Relaxed point defects in As2O5 (P212121)

Each is one defect in a periodic cell, named by the atoms that it adds and removes. Nearby atoms may have rearranged, and its site needn't be the most stable one. Unless it was free, the lattice is the bulk crystal's, which may come from another functional.

As in place of one O atom (As25O59, charge -1), loosely relaxed in r2SCAN:
84
Lattice="0 8.499 4.6417 -8.687 0 4.6417 0 -8.499 9.2834" pbc="T T T"
O -2.276 2.262 3.263
As -1.316 3.56 4.06
O -4.796 2.362 4.536
O -4.223 -0.206 4.605
O -0.512 2.112 4.845
O -0.029 4.638 4.754
As -0.286 -2.326 5.283
As -5.476 0.833 5.321
As -0.338 6.226 5.299
O -2.419 3.758 5.429
O -1.928 -2.125 5.63
O -1.999 6.44 5.594
O -6.233 -0.567 6.209
O -6.631 2.084 6.182
As -3.064 -3.432 6.299
As -8.334 1.886 6.283
As -3.071 5.156 6.397
As -6.869 4.664 6.61
O -0.04 0.316 6.683
O -4.29 1.063 6.685
O -8.685 0.327 6.85
O -4.316 3.922 7.046
O -3.79 -1.973 7.2
O -3.886 6.501 7.236
O -0.107 -5.253 7.317
O -8.633 3.251 7.277
As -7.359 -0.772 7.587
As -3.955 2.385 7.661
O -1.888 4.911 7.736
O -2.02 -3.648 7.75
O -2.279 2.224 7.854
O -6.491 5 8.16
O -6.338 -2.069 8.372
O -6.738 0.621 8.521
As -1.358 -5.067 8.615
As -4.658 -1.906 8.64
As -1.244 3.51 8.651
As -4.914 6.669 8.704
O -8.678 -1.057 8.849
O -0.115 -1.025 8.767
O -8.663 7.46 8.861
O -4.844 2.273 9.089
O -4.316 -0.322 9.182
O -0.074 -3.944 9.271
O -8.624 -3.903 9.373
O -0.542 -6.502 9.497
O -0.552 2.034 9.478
O -4.383 -3.241 9.64
O -4.211 5.366 9.649
As -0.458 -2.348 9.741
As -5.605 0.795 9.908
O -2.427 -4.872 10.053
O -2.09 -2.153 10.139
O -2.353 3.676 10.05
O -6.664 2.108 10.645
O -6.705 -6.152 10.663
O -6.251 -0.602 10.801
As -8.335 1.932 10.936
As -3.103 -3.487 10.96
O -4.341 1.055 11.212
O -4.288 -7.408 11.324
O -8.032 -2.246 11.337
O -8.073 6.271 11.336
O -3.861 -2.033 11.75
O -4.374 3.924 11.678
O -4.341 -4.561 11.753
O -8.645 3.227 11.975
As -7.407 -0.717 12.171
As -3.976 -6.136 12.325
O -1.915 -3.586 12.328
As -4.064 2.357 12.252
O -2.385 2.139 12.526
O -6.872 0.704 13.008
O -6.345 -1.927 13.121
As -4.619 -1.825 13.248
O -6.757 -7.663 13.334
O -4.163 -0.291 13.713
O -4.923 2.252 13.697
O -4.341 -3.13 14.301
As -5.681 0.795 14.553
As -8.325 2.025 15.545
O -8.162 -2.376 15.764
O -8.608 0.439 16.12
As -7.284 -0.538 16.989

As in place of one O atom (As25O59, charge +2, atomic moments summing to 0.8 μB), loosely relaxed in r2SCAN:
84
Lattice="0 8.499 4.6417 -8.687 0 4.6417 0 -8.499 9.2834" pbc="T T T"
O -0.01 3.136 2.722
O -2.408 2.184 3.322
O -6.753 0.491 3.879
As -1.234 3.463 3.966
O -0.003 7.389 4.202
O -0.091 -1.053 4.296
O -4.989 2.597 4.361
O -4.343 -0.452 4.535
O 0 -3.938 4.801
O -0.617 2.009 4.917
As -0.376 -2.358 5.336
As -5.689 0.465 5.347
As -0.272 6.143 5.284
O -2.4 3.702 5.427
As -5.63 3.951 5.352
O -2.053 -2.218 5.602
O -1.972 6.375 5.559
O -6.275 -0.863 6.289
As -8.134 1.908 6.259
As -3.07 -3.528 6.392
As -2.848 5.091 6.378
O -4.198 0.927 6.557
O -8.648 0.3 6.819
O -4.486 3.729 6.84
O -0.045 0.344 6.882
O -3.88 6.367 7.115
O -3.869 -2.062 7.179
O -0.006 -5.379 7.393
O -0.021 3.215 7.389
As -3.996 2.169 7.646
As -7.498 -0.821 7.652
O -1.943 -3.71 7.77
O -2.329 2.211 7.859
O -2.004 4.834 7.852
O -6.352 6.324 8.336
O -6.433 -2.095 8.476
O -6.769 0.596 8.496
As -4.74 -1.905 8.626
As -4.682 6.461 8.631
As -1.304 -5.125 8.703
As -1.256 3.429 8.745
O -4.93 2.251 9.038
O -4.38 -0.317 9.156
O -8.663 4.553 9.41
O -0.557 1.948 9.526
O -0.614 -6.529 9.597
O -4.329 5.171 9.636
O -4.344 -3.143 9.692
As -0.322 -2.375 9.894
As -5.679 0.768 9.923
O -2.446 -4.855 10.076
O -2.404 3.582 10.102
O -1.985 -2.146 10.17
O -6.72 -6.448 10.712
O -6.714 2.081 10.686
O -6.318 -0.615 10.845
As -3.025 -3.412 10.935
As -8.39 1.926 10.977
O -4.384 1.033 11.22
O -4.429 -7.399 11.33
O -8.177 -2.244 11.411
O -8.226 6.202 11.441
O -0.022 0.237 11.464
O -4.379 -4.439 11.673
O -4.381 3.885 11.738
O -3.695 -1.912 11.842
As -4.004 -6.014 12.169
As -7.457 -0.765 12.224
As -4.035 2.305 12.274
O -1.938 -3.633 12.37
O -2.367 2.105 12.549
O -6.345 -2.096 12.98
O -6.732 0.583 13.15
As -4.689 -1.797 13.175
O -8.677 -1.046 13.554
O -4.894 2.222 13.74
O -4.302 -0.319 13.89
O -8.677 -3.964 14.025
O -4.372 -3.212 14.224
As -5.666 0.793 14.575
O -6.244 -0.641 15.469
As -8.392 1.839 15.629
O -8.077 -2.323 15.955
As -7.406 -0.857 16.823

As in place of one O atom (As25O59, charge +4, atomic moments summing to 0.9 μB), loosely relaxed in r2SCAN:
84
Lattice="0 8.499 4.6417 -8.687 0 4.6417 0 -8.499 9.2834" pbc="T T T"
O -2.269 2.129 3.154
As -1.218 3.447 3.944
O -0.078 -1.072 4.13
O -4.882 2.193 4.312
O -4.434 -0.376 4.411
O -0.47 2.046 4.84
O -0.023 4.611 4.763
As -0.35 -2.314 5.236
As -5.561 0.797 5.27
O -2.4 3.601 5.304
As -0.343 6.179 5.333
O -2.029 -2.125 5.504
O -2.007 6.402 5.68
O -6.596 2.098 6.032
As -3.001 -3.391 6.348
O -6.18 -0.552 6.253
As -8.298 1.926 6.302
As -2.796 4.941 6.333
As -5.786 4.83 6.362
O -4.187 0.999 6.471
O -8.614 0.328 6.779
O -4.411 3.731 6.984
O -4.871 6.241 7.135
O -3.775 -1.962 7.189
O -8.557 3.225 7.35
As -7.376 -0.761 7.624
O -1.812 -3.571 7.696
As -3.98 2.17 7.656
O -1.84 4.858 7.774
O -2.305 2.214 7.869
O -6.347 -2.055 8.408
As -1.193 -4.954 8.645
As -4.659 -1.892 8.636
O -6.81 0.593 8.637
O -0.223 -0.998 8.733
As -1.229 3.461 8.73
O -6.8 6.473 8.737
As -5.074 6.567 8.84
O -4.934 2.229 9.034
O -4.343 -0.297 9.167
O -0.467 -6.427 9.501
O -8.662 -3.926 9.452
O -0.528 2.022 9.571
O -4.374 5.29 9.631
O -4.322 -3.149 9.708
As -0.36 -2.218 9.881
O -2.371 -4.813 9.986
As -5.607 0.777 9.964
O -2.439 3.683 10.039
O -1.99 -2.082 10.315
O -6.561 -6.413 10.723
O -6.6 2.089 10.784
As -8.3 1.988 10.939
As -3.02 -3.478 10.962
O -4.343 -7.484 11.105
O -6.14 -0.538 11.065
O -4.207 1.085 11.163
O -8.099 -2.173 11.267
O -8.011 6.285 11.294
O -8.676 0.395 11.429
O -4.298 -4.605 11.679
O -4.271 4.018 11.72
O -3.773 -2.034 11.922
O -8.506 -5.226 12.048
O -8.655 3.223 12.026
As -3.836 2.424 12.096
As -3.948 -6.196 12.176
As -7.522 -0.736 12.201
O -1.861 -3.653 12.329
O -2.194 2.227 12.468
O -6.802 -7.903 13.118
O -6.571 -2.034 13.083
As -4.881 -1.909 13.154
O -6.916 0.557 13.429
O -0.442 -1.036 13.456
O -4.807 2.357 13.52
O -4.481 -0.42 13.907
O -8.625 -3.818 14.106
O -4.694 -3.283 14.212
As -5.506 1.023 14.336
As -8.261 2.007 15.608
O -7.838 -1.939 15.792
O -8.669 0.4 16.076
As -7.754 -0.699 17.131
